Relaxed structures from a DFT study of gaseous InPhCl2; name: dichloro(phenyl)indium

They can include metastable forms and fragments. An ion may have rearranged or come apart. Learned potentials proposed many of the starting structures.

The neutral form of InPhCl2 (6 C, 2 Cl, 5 H and 1 In atoms, singlet), relaxed in ωB97X-D3(BJ):
14
pbc="F F F"
In 1.305 1.862 -1.543
C -0.838 0.802 0.356
C -1.5 -0.145 1.141
C -1.019 -1.455 1.206
C 0.122 -1.822 0.488
C 0.785 -0.876 -0.298
C 0.308 0.442 -0.368
H -1.223 1.826 0.31
H -2.393 0.14 1.703
H -1.537 -2.196 1.822
H 0.497 -2.848 0.54
H 1.679 -1.172 -0.856
Cl 0.587 4.047 -1.766
Cl 3.228 1.394 -2.735

The cation of InPhCl2 (6 C, 2 Cl, 5 H and 1 In atoms, charge +1, doublet), relaxed in ωB97X-D3(BJ):
14
pbc="F F F"
In 1.357 1.97 -1.612
C -0.81 0.831 0.33
C -1.486 -0.166 1.139
C -1.015 -1.49 1.212
C 0.11 -1.821 0.49
C 0.781 -0.817 -0.315
C 0.322 0.518 -0.4
H -1.229 1.844 0.316
H -2.379 0.129 1.7
H -1.534 -2.229 1.826
H 0.516 -2.837 0.512
H 1.675 -1.123 -0.872
Cl 0.484 4.064 -1.687
Cl 3.208 1.129 -2.639

The anion of InPhCl2 (6 C, 2 Cl, 5 H and 1 In atoms, charge -1, doublet), relaxed in ωB97X-D3(BJ):
14
pbc="F F F"
In 1.718 2.127 -1.075
C -0.714 0.87 0.504
C -1.488 -0.126 1.112
C -1.075 -1.461 1.063
C 0.111 -1.789 0.398
C 0.877 -0.785 -0.206
C 0.481 0.562 -0.164
H -1.06 1.91 0.54
H -2.42 0.14 1.623
H -1.677 -2.243 1.537
H 0.438 -2.833 0.346
H 1.796 -1.058 -0.737
Cl 0.119 3.712 -2.048
Cl 2.894 0.974 -2.893

The neutral form of InPhCl (6 C, 1 Cl, 5 H and 1 In atoms, doublet), relaxed in ωB97X-D3(BJ):
13
pbc="F F F"
In -1.903 0.094 -2.512
C -0.218 1.038 -0.111
C 0.629 0.95 0.997
C 1.104 -0.295 1.417
C 0.735 -1.454 0.731
C -0.111 -1.369 -0.378
C -0.591 -0.124 -0.803
H -0.587 2.016 -0.435
H 0.918 1.857 1.535
H 1.767 -0.362 2.285
H 1.108 -2.429 1.06
H -0.394 -2.285 -0.908
Cl -2.458 2.363 -2.879

The cation of InPhCl (6 C, 1 Cl, 5 H and 1 In atoms, charge +1, singlet), relaxed in ωB97X-D3(BJ):
13
pbc="F F F"
In 0.221 0.008 -2.928
C -0.895 -0.819 -0.262
C -0.991 -0.814 1.129
C -0.142 -0.006 1.889
C 0.811 0.808 1.27
C 0.924 0.82 -0.12
C 0.067 0.002 -0.875
H -1.566 -1.457 -0.843
H -1.734 -1.448 1.621
H -0.224 -0.009 2.979
H 1.472 1.438 1.87
H 1.674 1.463 -0.591
Cl 0.382 0.013 -5.138

The anion of InPhCl (6 C, 1 Cl, 5 H and 1 In atoms, charge -1, singlet), relaxed in ωB97X-D3(BJ):
13
pbc="F F F"
In -1.979 0.987 -2.49
C -0.017 1.055 0.169
C 0.8 0.521 1.172
C 1.032 -0.859 1.231
C 0.439 -1.691 0.278
C -0.376 -1.135 -0.719
C -0.629 0.245 -0.807
H -0.191 2.138 0.137
H 1.261 1.182 1.916
H 1.671 -1.281 2.015
H 0.611 -2.774 0.313
H -0.83 -1.813 -1.458
Cl -1.792 3.427 -1.756
